Relaxed structures from a DFT study of interstitial C at the coincidence interface of tetragonal MoSi2(110) with N-terminated TiN(111)

They can include metastable forms and reference structures, such as a clean host or a free molecule. Learned potentials proposed many of the starting structures, and made any amorphous part.

A periodic cell (CMo26N36Si52Ti27), relaxed in r2SCAN with the first 30 atoms held:
142
Lattice="9.0347 0 0 4.4959 7.8367 0 1.022 0.5919 23.6454" pbc="T T T"
Ti 1.481 0.875 19.153
Ti 4.508 0.895 19.246
Ti 7.517 0.874 19.198
Ti 2.994 3.488 19.2
Ti 5.972 3.499 19.177
Ti 9.009 3.476 19.153
Ti 4.486 6.066 19.177
Ti 10.533 6.091 19.246
Ti 7.482 6.087 19.255
N 4.514 2.606 20.216
N 9.011 5.101 20.225
N 6.029 5.245 20.211
N 12.02 5.245 20.216
N 7.388 7.903 20.225
N 10.524 2.616 20.314
N 10.594 7.89 20.313
N 7.52 2.629 20.369
N 13.536 7.84 20.369
Mo 9.047 1.76 21.849
Si 6.799 3.035 22.034
Si 11.227 3.023 22.005
Si 9.047 4.551 21.963
Si 13.53 7.013 22.034
Si 6.929 8.209 21.963
Si 11.17 8.223 22.036
Mo 4.515 1.828 22.251
Mo 6.718 5.645 22.257
Mo 11.346 5.633 22.251
Si 4.536 4.381 22.397
Si 8.975 6.952 22.472
Si 6.913 0.515 0.715
Si 9.103 1.784 0.656
Mo 6.88 3.096 0.74
Mo 4.597 7.038 0.741
Si 2.357 0.527 0.768
Si 4.621 1.795 0.77
Mo 2.341 3.1 0.815
Si 4.634 4.428 0.822
Si 9.152 4.395 0.767
Si 11.378 5.728 0.771
Mo 9.146 7.042 0.813
Si 6.841 5.706 0.86
Mo 3.495 1.137 3.036
Mo 8.012 1.145 3.014
Si 5.77 2.454 3.01
Si 10.267 2.45 3.035
Si 3.459 3.74 3.036
Si 7.994 3.738 3.018
Mo 5.739 5.059 3.038
Mo 10.255 5.067 3.037
Si 8.02 6.381 3.045
Si 12.529 6.384 3.014
Si 5.713 7.673 3.021
Si 10.253 7.675 3.046
Si 2.373 0.491 5.285
Si 6.909 0.494 5.286
Si 4.61 1.784 5.29
Si 9.124 1.777 5.321
Mo 2.354 3.092 5.285
Mo 6.878 3.092 5.28
Si 4.618 4.404 5.292
Si 9.146 4.405 5.285
Si 6.859 5.701 5.289
Si 11.38 5.701 5.296
Mo 4.607 7.013 5.282
Mo 9.134 7.017 5.292
Mo 3.482 1.128 7.533
Si 5.775 2.437 7.545
Mo 5.737 5.046 7.511
Mo 10.259 5.046 7.539
Si 8 6.359 7.534
Si 10.28 7.67 7.546
Mo 8.035 1.131 7.569
Si 10.261 2.429 7.592
Si 3.461 3.729 7.559
Si 8.008 3.74 7.552
Si 12.529 6.363 7.575
Si 5.727 7.649 7.577
Si 4.6 1.778 9.695
Mo 6.828 3.11 9.735
Mo 9.137 7.019 9.723
Si 2.437 0.409 9.831
Mo 2.374 3.103 9.818
Si 4.625 4.384 9.753
Si 9.116 4.478 9.811
Si 6.858 5.649 9.75
Si 11.363 5.685 9.776
Mo 4.646 6.918 9.806
Si 9.066 1.731 9.938
Si 6.918 0.35 10.205
C 5.953 0.469 11.887
Si 5.929 2.389 11.902
Mo 1.359 0.957 11.994
Mo 8.927 3.316 11.998
Si 8.495 6.688 11.973
Si 3.058 3.531 12.138
Si 4.604 6.13 12.179
N 4.489 2.745 12.993
N 12.246 5.154 12.951
N 8.942 5.321 13.014
N 7.567 7.753 13.044
N 7.311 2.607 13.1
N 10.701 2.762 13.077
N 13.505 7.702 13.124
N 5.886 5.34 13.176
N 10.517 7.795 13.161
Ti 9.02 1.742 14.139
Ti 7.452 4.397 14.167
Ti 3.021 1.687 14.287
Ti 10.476 4.41 14.327
Ti 12.01 7.003 14.288
Ti 6.046 1.747 14.433
Ti 4.554 4.38 14.396
Ti 6.053 7.006 14.352
Ti 9.015 6.978 14.431
N 9.004 3.5 15.447
N 1.49 0.909 15.489
N 4.503 0.899 15.539
N 7.543 0.878 15.497
N 2.992 3.499 15.493
N 6.013 3.514 15.533
N 4.492 6.102 15.548
N 7.506 6.095 15.541
N 10.539 6.104 15.514
Ti 4.482 2.629 16.744
Ti 7.525 2.638 16.689
Ti 10.535 2.616 16.68
Ti 6.033 5.235 16.717
Ti 12.012 5.243 16.738
Ti 9.02 5.26 16.727
Ti 10.485 7.808 16.75
Ti 13.518 7.864 16.705
Ti 7.526 7.868 16.759
N 6.028 1.75 17.946
N 9.011 1.748 17.942
N 2.986 1.755 17.945
N 7.518 4.352 17.936
N 10.516 4.358 17.931
N 5.991 6.988 17.932
N 4.498 4.362 17.963
N 9.007 6.972 17.995
N 12.026 6.986 17.951

A periodic cell (CMo26N36Si52Ti27), relaxed in r2SCAN with the first 30 atoms held:
142
Lattice="9.0347 0 0 4.4959 7.8367 0 1.022 0.5919 23.6454" pbc="T T T"
Ti 1.481 0.875 19.153
Ti 4.508 0.895 19.246
Ti 7.517 0.874 19.198
Ti 2.994 3.488 19.2
Ti 5.972 3.499 19.177
Ti 9.009 3.476 19.153
Ti 4.486 6.066 19.177
Ti 10.533 6.091 19.246
Ti 7.482 6.087 19.255
N 4.514 2.606 20.216
N 9.011 5.101 20.225
N 6.029 5.245 20.211
N 12.02 5.245 20.216
N 7.388 7.903 20.225
N 10.524 2.616 20.314
N 10.594 7.89 20.313
N 7.52 2.629 20.369
N 13.536 7.84 20.369
Mo 9.047 1.76 21.849
Si 6.799 3.035 22.034
Si 11.227 3.023 22.005
Si 9.047 4.551 21.963
Si 13.53 7.013 22.034
Si 6.929 8.209 21.963
Si 11.17 8.223 22.036
Mo 4.515 1.828 22.251
Mo 6.718 5.645 22.257
Mo 11.346 5.633 22.251
Si 4.536 4.381 22.397
Si 8.975 6.952 22.472
Si 6.914 0.507 0.709
Si 9.103 1.775 0.652
Mo 6.881 3.088 0.737
Mo 4.598 7.03 0.739
Si 2.358 0.519 0.764
Si 4.622 1.787 0.768
Mo 2.341 3.092 0.812
Si 4.636 4.42 0.819
Si 9.152 4.387 0.764
Si 11.379 5.719 0.77
Mo 9.147 7.033 0.811
Si 6.842 5.697 0.858
Mo 3.498 1.124 3.032
Mo 8.014 1.129 3.007
Si 5.773 2.44 3.007
Si 10.27 2.436 3.026
Si 3.461 3.725 3.031
Si 7.995 3.723 3.016
Mo 5.741 5.044 3.033
Mo 10.257 5.051 3.033
Si 8.021 6.365 3.04
Si 12.531 6.368 3.008
Si 5.715 7.657 3.016
Si 10.253 7.659 3.037
Si 2.378 0.471 5.283
Si 6.906 0.472 5.27
Si 4.614 1.762 5.281
Si 9.128 1.76 5.29
Mo 2.358 3.071 5.278
Mo 6.881 3.07 5.279
Si 4.623 4.382 5.289
Si 9.146 4.382 5.289
Si 6.86 5.677 5.282
Si 11.377 5.677 5.289
Mo 4.608 6.993 5.277
Mo 9.131 6.994 5.278
Mo 3.491 1.107 7.526
Mo 8.028 1.1 7.545
Si 5.759 2.412 7.548
Mo 5.741 5.017 7.518
Mo 10.262 5.01 7.533
Si 8.012 6.33 7.515
Si 10.27 7.641 7.536
Si 10.269 2.41 7.572
Si 3.461 3.697 7.561
Si 8.005 3.714 7.58
Si 12.525 6.32 7.551
Si 5.737 7.62 7.555
Si 4.612 4.355 9.736
Si 6.903 5.664 9.739
Mo 9.165 7.012 9.676
Si 2.462 0.358 9.788
Si 6.894 0.439 9.827
Si 9.093 1.637 9.817
Si 4.621 1.744 9.793
Mo 2.379 3.05 9.803
Mo 6.819 3.081 9.768
Si 11.354 5.677 9.805
Mo 4.637 6.898 9.786
Si 9.127 4.505 9.911
Mo 8.953 3.008 11.91
Mo 1.425 0.773 11.974
Si 6.048 3.437 12.122
Si 3.045 3.468 12.128
Si 4.518 6.087 12.13
Si 9.137 7.473 12.078
C 8.97 4.754 12.438
N 12.193 5.126 12.946
N 4.529 2.808 12.974
N 5.886 5.121 12.98
N 7.312 2.626 13.148
N 10.748 2.644 13.064
N 9.114 5.809 13.095
N 13.526 7.599 13.123
N 7.65 7.944 13.064
N 10.417 7.932 13.223
Ti 9.033 1.683 14.164
Ti 7.617 4.415 14.193
Ti 6.026 1.716 14.32
Ti 10.481 4.431 14.265
Ti 6.098 6.999 14.296
Ti 11.942 7.029 14.253
Ti 3.029 1.726 14.351
Ti 4.515 4.375 14.45
Ti 8.978 7.096 14.572
N 9.02 3.487 15.432
N 1.499 0.885 15.481
N 7.522 0.881 15.472
N 2.972 3.522 15.502
N 6.034 3.532 15.517
N 4.498 6.11 15.516
N 10.54 6.112 15.54
N 4.512 0.962 15.596
N 7.496 6.089 15.558
Ti 7.519 2.643 16.674
Ti 10.518 2.657 16.655
Ti 12.026 5.245 16.745
Ti 6.025 5.273 16.724
Ti 9.018 5.257 16.725
Ti 13.51 7.835 16.684
Ti 4.492 2.628 16.771
Ti 10.494 7.85 16.776
Ti 7.511 7.866 16.779
N 9.011 1.75 17.931
N 7.521 4.354 17.927
N 10.513 4.358 17.933
N 5.983 6.989 17.939
N 2.98 1.772 17.951
N 6.035 1.762 17.955
N 4.5 4.372 17.967
N 9.008 6.98 18.007
N 12.03 6.995 17.952

A periodic cell (CMo26N36Si52Ti27), relaxed in r2SCAN with the first 30 atoms held:
142
Lattice="9.0347 0 0 4.4959 7.8367 0 1.022 0.5919 23.6454" pbc="T T T"
Ti 1.481 0.875 19.153
Ti 4.508 0.895 19.246
Ti 7.517 0.874 19.198
Ti 2.994 3.488 19.2
Ti 5.972 3.499 19.177
Ti 9.009 3.476 19.153
Ti 4.486 6.066 19.177
Ti 10.533 6.091 19.246
Ti 7.482 6.087 19.255
N 4.514 2.606 20.216
N 9.011 5.101 20.225
N 6.029 5.245 20.211
N 12.02 5.245 20.216
N 7.388 7.903 20.225
N 10.524 2.616 20.314
N 10.594 7.89 20.313
N 7.52 2.629 20.369
N 13.536 7.84 20.369
Mo 9.047 1.76 21.849
Si 6.799 3.035 22.034
Si 11.227 3.023 22.005
Si 9.047 4.551 21.963
Si 13.53 7.013 22.034
Si 6.929 8.209 21.963
Si 11.17 8.223 22.036
Mo 4.515 1.828 22.251
Mo 6.718 5.645 22.257
Mo 11.346 5.633 22.251
Si 4.536 4.381 22.397
Si 8.975 6.952 22.472
Si 6.919 0.521 0.707
Si 9.108 1.789 0.654
Mo 6.885 3.102 0.741
Mo 4.602 7.044 0.743
Si 2.363 0.532 0.767
Si 4.626 1.8 0.768
Mo 2.346 3.106 0.816
Si 4.639 4.433 0.82
Si 9.156 4.401 0.766
Si 11.383 5.733 0.768
Mo 9.15 7.047 0.813
Si 6.845 5.711 0.859
Mo 3.506 1.149 3.037
Mo 8.023 1.155 3.016
Si 5.781 2.465 3.009
Si 10.281 2.463 3.03
Si 8.002 3.749 3.017
Si 3.47 3.751 3.033
Mo 5.748 5.07 3.04
Mo 10.265 5.077 3.036
Si 8.027 6.39 3.044
Si 12.54 6.394 3.008
Si 5.724 7.683 3.017
Si 10.261 7.684 3.038
Si 2.393 0.507 5.283
Si 6.923 0.511 5.275
Si 4.627 1.801 5.287
Si 9.143 1.796 5.29
Mo 2.371 3.109 5.285
Mo 6.892 3.109 5.287
Si 4.635 4.419 5.296
Si 9.159 4.42 5.285
Si 6.867 5.711 5.299
Si 11.393 5.715 5.282
Mo 4.622 7.028 5.29
Mo 9.144 7.03 5.283
Mo 3.516 1.159 7.529
Mo 10.278 5.06 7.531
Si 8.02 6.377 7.514
Si 10.288 7.691 7.514
Mo 8.044 1.161 7.559
Si 5.778 2.467 7.563
Si 10.287 2.454 7.578
Si 3.488 3.747 7.576
Si 8.014 3.752 7.567
Mo 5.756 5.056 7.554
Si 12.546 6.372 7.556
Si 5.756 7.677 7.564
Si 6.897 5.765 9.737
Mo 9.17 7.05 9.661
Si 2.485 0.435 9.83
Si 6.915 0.439 9.788
Si 4.625 1.768 9.77
Mo 2.388 3.097 9.795
Si 9.168 4.565 9.776
Si 11.377 5.742 9.792
Mo 4.631 7 9.782
Si 9.189 1.73 9.85
Mo 6.899 3.115 9.878
Si 4.554 4.439 9.924
Mo 9.148 3.286 11.791
C 7.194 2.807 11.862
Si 5.548 3.845 11.94
Mo 1.382 0.924 11.992
Si 3.01 3.568 12.118
Si 4.442 6.195 12.125
Si 9.097 7 12.114
N 4.487 2.845 12.981
N 5.823 5.225 13.02
N 12.154 5.194 12.983
N 10.717 2.74 13.13
N 9.01 5.353 13.079
N 13.492 7.675 13.138
N 7.619 7.797 13.06
N 7.444 2.608 13.168
N 10.367 7.767 13.203
Ti 9.091 1.663 14.193
Ti 5.978 1.643 14.287
Ti 3.044 1.698 14.277
Ti 7.561 4.448 14.266
Ti 10.461 4.454 14.293
Ti 6.081 7.011 14.257
Ti 11.907 7.008 14.255
Ti 4.488 4.38 14.494
Ti 8.957 6.981 14.528
N 9.01 3.489 15.442
N 1.506 0.878 15.481
N 7.512 0.875 15.456
N 2.99 3.497 15.528
N 6.002 3.494 15.51
N 4.486 6.108 15.534
N 10.525 6.097 15.548
N 4.493 0.913 15.555
N 7.468 6.077 15.557
Ti 7.497 2.626 16.669
Ti 10.531 2.64 16.667
Ti 6.025 5.249 16.736
Ti 9.008 5.239 16.745
Ti 7.493 7.843 16.739
Ti 10.498 7.839 16.746
Ti 13.494 7.833 16.684
Ti 4.5 2.614 16.754
Ti 12.007 5.236 16.761
N 6.03 1.748 17.947
N 9.007 1.742 17.927
N 2.983 1.754 17.939
N 7.511 4.342 17.933
N 10.51 4.347 17.942
N 5.98 6.986 17.936
N 4.49 4.358 17.967
N 9.004 6.977 17.998
N 12.023 6.991 17.955

A periodic cell (CMo26N36Si52Ti27), relaxed in r2SCAN with the first 30 atoms held:
142
Lattice="9.0347 0 0 4.4959 7.8367 0 1.022 0.5919 23.6454" pbc="T T T"
Ti 1.481 0.875 19.153
Ti 4.508 0.895 19.246
Ti 7.517 0.874 19.198
Ti 2.994 3.488 19.2
Ti 5.972 3.499 19.177
Ti 9.009 3.476 19.153
Ti 4.486 6.066 19.177
Ti 10.533 6.091 19.246
Ti 7.482 6.087 19.255
N 4.514 2.606 20.216
N 9.011 5.101 20.225
N 6.029 5.245 20.211
N 12.02 5.245 20.216
N 7.388 7.903 20.225
N 10.524 2.616 20.314
N 10.594 7.89 20.313
N 7.52 2.629 20.369
N 13.536 7.84 20.369
Mo 9.047 1.76 21.849
Si 6.799 3.035 22.034
Si 11.227 3.023 22.005
Si 9.047 4.551 21.963
Si 13.53 7.013 22.034
Si 6.929 8.209 21.963
Si 11.17 8.223 22.036
Mo 4.515 1.828 22.251
Mo 6.718 5.645 22.257
Mo 11.346 5.633 22.251
Si 4.536 4.381 22.397
Si 8.975 6.952 22.472
Si 6.903 0.538 0.724
Si 9.094 1.806 0.665
Mo 6.87 3.12 0.749
Mo 4.586 7.062 0.748
Si 2.349 0.548 0.773
Si 4.611 1.817 0.777
Mo 2.332 3.123 0.822
Si 9.143 4.417 0.775
Si 4.625 4.452 0.827
Si 11.368 5.749 0.777
Mo 9.135 7.063 0.819
Si 6.831 5.73 0.867
Mo 3.48 1.181 3.05
Mo 7.996 1.186 3.024
Si 5.754 2.499 3.024
Si 10.252 2.494 3.044
Si 3.444 3.784 3.05
Si 7.977 3.782 3.035
Mo 10.239 5.109 3.05
Si 12.513 6.426 3.022
Si 5.697 7.716 3.033
Mo 5.722 5.104 3.05
Si 8.002 6.423 3.058
Si 10.232 7.715 3.059
Si 2.352 0.552 5.311
Si 6.879 0.557 5.302
Si 4.586 1.846 5.299
Si 9.101 1.844 5.312
Mo 2.327 3.156 5.305
Mo 6.859 3.151 5.299
Si 4.6 4.468 5.333
Si 9.118 4.468 5.318
Si 6.836 5.762 5.306
Si 11.35 5.76 5.302
Mo 4.577 7.084 5.298
Mo 9.104 7.074 5.312
Mo 5.691 5.113 7.519
Mo 3.462 1.209 7.558
Mo 7.986 1.223 7.585
Si 5.728 2.531 7.578
Si 10.226 2.509 7.606
Si 3.432 3.806 7.579
Si 7.951 3.841 7.601
Mo 10.224 5.128 7.587
Si 7.958 6.429 7.597
Si 12.491 6.439 7.574
Si 5.694 7.702 7.574
Si 10.234 7.752 7.565
Si 2.378 0.513 9.748
Si 4.596 4.477 9.737
Si 4.611 1.866 9.81
Mo 2.361 3.154 9.834
Mo 6.797 3.26 9.824
Si 9.034 4.577 9.816
Si 11.368 5.76 9.813
Mo 4.576 7.015 9.788
Mo 9.126 7.126 9.774
Si 6.852 0.596 9.854
Si 8.996 1.797 9.956
Si 6.853 5.872 10.311
C 7.554 7.256 11.567
Mo 1.388 0.947 11.96
Mo 9.033 3.315 11.972
Si 9.8 6.612 11.997
Si 3.056 3.501 12.136
Si 4.5 6.128 12.137
Si 6.041 3.499 12.151
N 7.501 7.661 12.922
N 4.532 2.797 12.968
N 5.858 5.146 13.016
N 12.211 5.14 12.97
N 9.176 5.297 13.023
N 7.355 2.71 13.105
N 10.741 2.714 13.101
N 13.536 7.643 13.112
N 10.469 7.708 13.163
Ti 9.026 1.726 14.126
Ti 6.021 1.631 14.231
Ti 3.051 1.708 14.324
Ti 7.607 4.408 14.278
Ti 10.517 4.378 14.347
Ti 6.058 6.961 14.329
Ti 12.005 6.982 14.311
Ti 8.96 6.95 14.413
Ti 4.524 4.347 14.461
N 7.529 0.866 15.445
N 1.494 0.873 15.459
N 4.527 0.874 15.501
N 3.012 3.458 15.521
N 6.029 3.474 15.508
N 9.029 3.465 15.465
N 4.508 6.088 15.528
N 7.501 6.074 15.546
N 10.54 6.08 15.531
Ti 4.509 2.593 16.737
Ti 7.515 2.595 16.668
Ti 10.536 2.605 16.665
Ti 6.036 5.238 16.723
Ti 9.017 5.249 16.736
Ti 7.537 7.82 16.719
Ti 10.482 7.82 16.725
Ti 13.515 7.828 16.688
Ti 12.044 5.206 16.756
N 2.995 1.739 17.933
N 6.036 1.734 17.941
N 9.012 1.734 17.935
N 7.525 4.333 17.927
N 10.52 4.341 17.934
N 5.995 6.978 17.93
N 12.028 6.982 17.941
N 4.504 4.345 17.965
N 9.011 6.966 17.991

A periodic cell (CMo26N36Si52Ti27), relaxed in r2SCAN with the first 30 atoms held:
142
Lattice="9.0347 0 0 4.4959 7.8367 0 1.022 0.5919 23.6454" pbc="T T T"
Ti 1.481 0.875 19.153
Ti 4.508 0.895 19.246
Ti 7.517 0.874 19.198
Ti 2.994 3.488 19.2
Ti 5.972 3.499 19.177
Ti 9.009 3.476 19.153
Ti 4.486 6.066 19.177
Ti 10.533 6.091 19.246
Ti 7.482 6.087 19.255
N 4.514 2.606 20.216
N 9.011 5.101 20.225
N 6.029 5.245 20.211
N 12.02 5.245 20.216
N 7.388 7.903 20.225
N 10.524 2.616 20.314
N 10.594 7.89 20.313
N 7.52 2.629 20.369
N 13.536 7.84 20.369
Mo 9.047 1.76 21.849
Si 6.799 3.035 22.034
Si 11.227 3.023 22.005
Si 9.047 4.551 21.963
Si 13.53 7.013 22.034
Si 6.929 8.209 21.963
Si 11.17 8.223 22.036
Mo 4.515 1.828 22.251
Mo 6.718 5.645 22.257
Mo 11.346 5.633 22.251
Si 4.536 4.381 22.397
Si 8.975 6.952 22.472
Si 6.906 0.52 0.721
Si 9.098 1.79 0.662
Mo 6.874 3.103 0.742
Mo 4.592 7.044 0.742
Si 2.352 0.532 0.772
Si 4.616 1.801 0.775
Mo 2.336 3.106 0.817
Si 4.628 4.434 0.825
Si 9.146 4.401 0.772
Si 11.373 5.734 0.775
Mo 9.14 7.047 0.815
Si 6.837 5.713 0.865
Mo 3.486 1.149 3.04
Mo 8.003 1.155 3.016
Si 5.76 2.465 3.021
Si 10.257 2.461 3.042
Si 7.984 3.749 3.029
Si 3.45 3.751 3.043
Mo 5.728 5.071 3.04
Mo 10.245 5.077 3.04
Si 12.519 6.394 3.021
Si 5.704 7.684 3.029
Si 8.009 6.392 3.053
Si 10.243 7.685 3.053
Si 2.36 0.508 5.299
Si 6.891 0.511 5.296
Si 4.6 1.801 5.306
Si 9.111 1.796 5.334
Mo 2.341 3.108 5.287
Mo 6.861 3.112 5.284
Si 4.604 4.419 5.307
Si 9.13 4.42 5.299
Si 6.842 5.715 5.297
Si 11.366 5.718 5.306
Mo 4.593 7.027 5.284
Mo 9.118 7.034 5.294
Mo 3.47 1.153 7.543
Mo 8.026 1.168 7.543
Mo 5.713 5.061 7.526
Mo 10.242 5.06 7.543
Si 7.981 6.375 7.531
Si 5.753 2.448 7.59
Si 10.242 2.452 7.6
Si 3.438 3.744 7.571
Si 7.974 3.756 7.585
Si 12.501 6.396 7.59
Si 5.706 7.672 7.584
Si 10.265 7.698 7.572
Si 4.566 4.397 9.746
Mo 9.095 7.02 9.686
Si 2.418 0.429 9.798
Si 4.616 1.745 9.791
Mo 2.353 3.116 9.833
Mo 6.799 3.17 9.81
Si 9.09 4.509 9.799
Si 6.846 5.717 9.757
Si 11.326 5.76 9.791
Mo 4.613 6.945 9.809
Si 8.916 1.683 10
Si 6.788 0.45 10.548
Mo 1.414 0.98 11.976
Mo 9.066 3.363 11.978
Si 3.079 3.537 12.127
Si 6.08 3.544 12.139
Si 4.581 6.136 12.138
Si 8.72 6.805 12.051
C 6.681 0.381 12.473
N 4.554 2.826 12.963
N 5.886 5.162 13.013
N 12.232 5.171 12.964
N 7.414 2.833 13.126
N 10.755 2.751 13.098
N 8.931 5.295 13.069
N 10.143 7.633 13.052
N 13.664 7.647 13.126
N 7.516 7.737 13.07
Ti 6.05 1.633 14.137
Ti 9.029 1.749 14.117
Ti 11.942 7.062 14.131
Ti 3.032 1.684 14.304
Ti 10.485 4.417 14.306
Ti 7.564 4.437 14.351
Ti 6.091 6.977 14.355
Ti 4.524 4.374 14.464
Ti 9.01 6.972 14.509
N 7.524 0.878 15.416
N 1.499 0.887 15.471
N 4.521 0.916 15.534
N 3.007 3.495 15.514
N 6.015 3.481 15.516
N 9.029 3.485 15.471
N 4.491 6.111 15.515
N 10.558 6.092 15.533
N 7.503 6.098 15.593
Ti 4.512 2.62 16.74
Ti 7.505 2.602 16.661
Ti 10.543 2.627 16.665
Ti 12.032 5.237 16.74
Ti 10.498 7.833 16.741
Ti 13.506 7.842 16.661
Ti 6.033 5.247 16.767
Ti 9.005 5.248 16.767
Ti 7.513 7.827 16.766
N 6.035 1.741 17.941
N 9.009 1.738 17.93
N 2.99 1.754 17.936
N 7.52 4.337 17.94
N 10.523 4.347 17.936
N 5.984 6.991 17.94
N 12.028 6.994 17.941
N 4.493 4.356 17.965
N 9.022 6.978 18.001

A periodic cell (CMo26N36Si52Ti27), relaxed in r2SCAN with the first 30 atoms held:
142
Lattice="9.0347 0 0 4.4959 7.8367 0 1.022 0.5919 23.6454" pbc="T T T"
Ti 1.481 0.875 19.153
Ti 4.508 0.895 19.246
Ti 7.517 0.874 19.198
Ti 2.994 3.488 19.2
Ti 5.972 3.499 19.177
Ti 9.009 3.476 19.153
Ti 4.486 6.066 19.177
Ti 10.533 6.091 19.246
Ti 7.482 6.087 19.255
N 4.514 2.606 20.216
N 9.011 5.101 20.225
N 6.029 5.245 20.211
N 12.02 5.245 20.216
N 7.388 7.903 20.225
N 10.524 2.616 20.314
N 10.594 7.89 20.313
N 7.52 2.629 20.369
N 13.536 7.84 20.369
Mo 9.047 1.76 21.849
Si 6.799 3.035 22.034
Si 11.227 3.023 22.005
Si 9.047 4.551 21.963
Si 13.53 7.013 22.034
Si 6.929 8.209 21.963
Si 11.17 8.223 22.036
Mo 4.515 1.828 22.251
Mo 6.718 5.645 22.257
Mo 11.346 5.633 22.251
Si 4.536 4.381 22.397
Si 8.975 6.952 22.472
Si 9.091 1.786 0.645
Si 6.903 0.519 0.703
Mo 6.869 3.099 0.734
Mo 4.585 7.043 0.735
Si 2.346 0.53 0.759
Si 4.611 1.799 0.766
Mo 2.329 3.103 0.807
Si 4.625 4.432 0.814
Si 9.141 4.398 0.759
Si 11.368 5.731 0.766
Mo 9.136 7.045 0.809
Si 6.83 5.71 0.852
Mo 3.476 1.144 3.026
Mo 7.993 1.15 3.005
Si 5.752 2.461 2.998
Si 10.246 2.455 3.01
Si 3.438 3.745 3.022
Si 7.973 3.744 3.01
Mo 5.719 5.066 3.025
Mo 10.236 5.072 3.026
Si 8.001 6.388 3.031
Si 12.51 6.391 2.998
Si 5.694 7.679 3.01
Si 10.235 7.682 3.032
Si 2.347 0.501 5.279
Si 6.882 0.506 5.276
Si 4.583 1.79 5.273
Si 9.098 1.79 5.279
Mo 2.319 3.097 5.261
Mo 6.848 3.105 5.273
Si 4.59 4.412 5.262
Si 9.116 4.412 5.279
Si 6.833 5.711 5.261
Si 11.347 5.711 5.273
Mo 4.58 7.021 5.273
Mo 9.105 7.027 5.269
Mo 3.453 1.145 7.528
Mo 7.992 1.149 7.541
Si 3.385 3.714 7.464
Mo 5.704 5.057 7.491
Mo 10.225 5.051 7.529
Si 7.981 6.376 7.473
Si 10.239 7.684 7.524
Si 5.719 2.447 7.551
Si 10.214 2.436 7.604
Si 7.973 3.747 7.554
Si 12.483 6.369 7.55
Si 5.697 7.677 7.554
Si 4.422 4.315 9.545
Si 6.893 5.745 9.682
Mo 9.114 7.032 9.662
Si 2.412 0.425 9.826
Si 6.858 0.493 9.797
Si 4.601 1.751 9.825
Mo 2.324 3.099 9.82
Mo 6.793 3.159 9.766
Si 9.082 4.506 9.826
Si 11.322 5.746 9.825
Mo 4.6 6.946 9.766
Si 8.982 1.723 10.012
C 5.52 4.95 10.833
Mo 1.408 0.956 12.021
Mo 9.044 3.371 12.021
Si 3.104 3.552 12.12
Si 9.118 7.035 12.104
Si 6.048 3.625 12.184
Si 4.633 6.069 12.184
N 4.581 2.867 12.957
N 12.281 5.172 12.957
N 7.369 2.751 13.118
N 10.777 2.762 13.092
N 9.059 5.369 13.07
N 13.568 7.649 13.118
N 7.645 7.812 13.07
N 10.408 7.781 13.187
N 5.969 5.211 13.26
Ti 9.027 1.748 14.128
Ti 6.036 1.671 14.221
Ti 11.969 7.029 14.222
Ti 3.044 1.692 14.299
Ti 10.496 4.422 14.3
Ti 7.608 4.459 14.318
Ti 6.134 7.006 14.317
Ti 4.534 4.379 14.514
Ti 8.993 6.959 14.512
N 7.533 0.883 15.434
N 1.51 0.899 15.478
N 4.529 0.915 15.539
N 3.014 3.499 15.534
N 9.046 3.487 15.478
N 10.563 6.099 15.54
N 6.024 3.488 15.551
N 4.502 6.114 15.551
N 7.508 6.102 15.602
Ti 7.516 2.611 16.68
Ti 10.557 2.635 16.672
Ti 6.047 5.256 16.748
Ti 10.511 7.841 16.75
Ti 13.518 7.846 16.681
Ti 4.512 2.612 16.761
Ti 12.024 5.239 16.761
Ti 9.034 5.254 16.765
Ti 7.532 7.848 16.765
N 6.042 1.749 17.947
N 9.013 1.741 17.932
N 2.995 1.754 17.946
N 7.527 4.343 17.94
N 10.526 4.351 17.947
N 5.992 6.994 17.94
N 12.037 6.996 17.946
N 4.501 4.361 17.969
N 9.02 6.977 18.004
